Relaxed structures from a DFT study of these cases:
- pseudomorphic Rh on bare TiC(100)
- Rh (Fm-3m)

They can include metastable forms and reference structures, such as a clean host or a free molecule. Learned potentials proposed many of the starting structures, and made any amorphous part.

Whole layers (C4RhTi4), relaxed in r2SCAN+rVV10 with the first 4 atoms held:
9
Lattice="2.5421 -1.6947 0 1.6947 2.5421 0 0 0 28.5" pbc="T T F"
Ti 0 0 2
C 2.118 0.424 2
C 0 0 4.16
Ti 2.118 0.424 4.16
Ti 0 0 6.306
C 2.118 0.424 6.308
C 0 0 8.415
Ti 2.118 0.424 8.431
Rh 0 0 10.324

Whole layers (C4RhTi4, net moment 0.8 μB), relaxed in r2SCAN+rVV10 with the first 4 atoms held:
9
Lattice="2.5421 -1.6947 0 1.6947 2.5421 0 0 0 28.5" pbc="T T F"
Ti 0 0 2
C 2.118 0.424 2
C 0 0 4.16
Ti 2.118 0.424 4.16
Ti 0 0 6.303
C 2.118 0.424 6.295
C 0 0 8.542
Ti 2.118 0.424 8.46
Rh 2.118 0.424 10.718

Whole layers (C4RhTi4, net moment 0.8 μB), relaxed in r2SCAN+rVV10 with the first 4 atoms held:
9
Lattice="2.5421 -1.6947 0 1.6947 2.5421 0 0 0 28.5" pbc="T T F"
Ti 0 0 2
C 2.118 0.424 2
C 0 0 4.16
Ti 2.118 0.424 4.16
Ti 0 0 6.285
C 2.118 0.424 6.304
Ti 2.119 0.423 8.385
C 0 0 8.694
Rh 1.271 -0.848 10.292

Whole layers (C4RhTi4), relaxed in PBEsol with the first 4 atoms held:
9
Lattice="2.5421 -1.6947 0 1.6947 2.5421 0 0 0 28.5" pbc="T T F"
Ti 0 0 2
C 2.118 0.424 2
C 0 0 4.16
Ti 2.118 0.424 4.16
Ti 0 0 6.284
C 2.118 0.424 6.287
C 0 0 8.38
Ti 2.118 0.424 8.394
Rh 0 0 10.27

Whole layers (C4RhTi4), relaxed in rev-vdW-DF2 with the first 4 atoms held:
9
Lattice="2.5421 -1.6947 0 1.6947 2.5421 0 0 0 28.5" pbc="T T F"
Ti 0 0 2
C 2.118 0.424 2
C 0 0 4.16
Ti 2.118 0.424 4.16
Ti 0 0 6.303
C 2.118 0.424 6.306
C 0 0 8.416
Ti 2.118 0.424 8.432
Rh 0 0 10.331

Whole layers (C4RhTi4), relaxed in RPBE with the first 4 atoms held:
9
Lattice="2.5421 -1.6947 0 1.6947 2.5421 0 0 0 28.5" pbc="T T F"
Ti 0 0 2
C 2.118 0.424 2
C 0 0 4.16
Ti 2.118 0.424 4.16
Ti 0 0 6.334
C 2.118 0.424 6.337
C 0 0 8.484
Ti 2.118 0.424 8.485
Rh 0 0 10.415

Whole layers (C4Rh2Ti4, net moment 2.3 μB), relaxed in r2SCAN+rVV10 with the first 4 atoms held:
10
Lattice="2.5421 -1.6947 0 1.6947 2.5421 0 0 0 28.5" pbc="T T F"
Ti 0 0 2
C 2.118 0.424 2
C 0 0 4.16
Ti 2.118 0.424 4.16
Ti 2.541 -1.694 6.303
C 2.118 0.424 6.311
C 2.541 -1.694 8.438
Ti 2.117 0.424 8.426
Rh 2.541 -1.694 10.427
Rh 2.117 0.424 11.914

Whole layers (C4Rh2Ti4), relaxed in r2SCAN+rVV10 with the first 4 atoms held:
10
Lattice="2.5421 -1.6947 0 1.6947 2.5421 0 0 0 28.5" pbc="T T F"
Ti 0 0 2
C 2.118 0.424 2
C 0 0 4.16
Ti 2.118 0.424 4.16
Ti 0 0 6.3
C 2.118 0.424 6.312
Ti 2.118 0.424 8.43
C 0 0 8.517
Rh 2.118 0.424 10.985
Rh 0 0 12.237

Whole layers (C4Rh2Ti4), relaxed in PBEsol with the first 4 atoms held:
10
Lattice="2.5421 -1.6947 0 1.6947 2.5421 0 0 0 28.5" pbc="T T F"
Ti 0 0 2
C 2.118 0.424 2
C 0 0 4.16
Ti 2.118 0.424 4.16
Ti 0 0 6.277
C 2.118 0.424 6.292
C 0 0 8.407
Ti 2.118 0.424 8.384
Rh 0 0 10.372
Rh 2.118 0.424 11.763

Whole layers (C4Rh2Ti4, net moment 1.3 μB), relaxed in rev-vdW-DF2 with the first 4 atoms held:
10
Lattice="2.5421 -1.6947 0 1.6947 2.5421 0 0 0 28.5" pbc="T T F"
Ti 0 0 2
C 2.118 0.424 2
C 0 0 4.16
Ti 2.118 0.424 4.16
Ti 0 0 6.298
C 2.118 0.424 6.31
C 0 0 8.44
Ti 2.118 0.424 8.426
Rh 0 0 10.416
Rh 2.118 0.424 11.913

Whole layers (C4Rh2Ti4, net moment 1.7 μB), relaxed in RPBE with the first 4 atoms held:
10
Lattice="2.5421 -1.6947 0 1.6947 2.5421 0 0 0 28.5" pbc="T T F"
Ti 0 0 2
C 2.118 0.424 2
C 0 0 4.16
Ti 2.118 0.424 4.16
Ti 0 0 6.331
C 2.118 0.424 6.342
C 0 0 8.509
Ti 2.118 0.424 8.482
Rh 0 0 10.51
Rh 2.118 0.424 12.071

Whole layers (C4Rh3Ti4, net moment 0.6 μB), relaxed in r2SCAN+rVV10 with the first 4 atoms held:
11
Lattice="2.5421 -1.6947 0 1.6947 2.5421 0 0 0 28.5" pbc="T T F"
Ti 0 0 2
C 2.118 0.424 2
C 0 0 4.16
Ti 2.118 0.424 4.16
Ti 0 0 6.303
C 2.118 0.424 6.315
C 0 0 8.435
Ti 2.118 0.424 8.42
Rh 0 0 10.4
Rh 2.118 0.424 11.89
Rh 0 0 13.206

Whole layers (C4Rh3Ti4), relaxed in PBEsol with the first 4 atoms held:
11
Lattice="2.5421 -1.6947 0 1.6947 2.5421 0 0 0 28.5" pbc="T T F"
Ti 0 0 2
C 2.118 0.424 2
C 0 0 4.16
Ti 2.118 0.424 4.16
Ti 0 0 6.281
C 2.118 0.424 6.294
C 0 0 8.399
Ti 2.118 0.424 8.383
Rh 0 0 10.347
Rh 2.118 0.424 11.822
Rh 0 0 13.13

Whole layers (C4Rh3Ti4), relaxed in rev-vdW-DF2 with the first 4 atoms held:
11
Lattice="2.5421 -1.6947 0 1.6947 2.5421 0 0 0 28.5" pbc="T T F"
Ti 0 0 2
C 2.118 0.424 2
C 0 0 4.16
Ti 2.118 0.424 4.16
Ti 0 0 6.3
C 2.118 0.424 6.312
C 0 0 8.435
Ti 2.118 0.424 8.419
Rh 0 0 10.402
Rh 2.118 0.424 11.925
Rh 0 0 13.28

Whole layers (C4Rh3Ti4), relaxed in RPBE with the first 4 atoms held:
11
Lattice="2.5421 -1.6947 0 1.6947 2.5421 0 0 0 28.5" pbc="T T F"
Ti 0 0 2
C 2.118 0.424 2
C 0 0 4.16
Ti 2.118 0.424 4.16
Ti 0 0 6.33
C 2.118 0.424 6.344
C 0 0 8.506
Ti 2.118 0.424 8.475
Rh 0 0 10.488
Rh 2.118 0.424 12.101
Rh 0 0 13.535
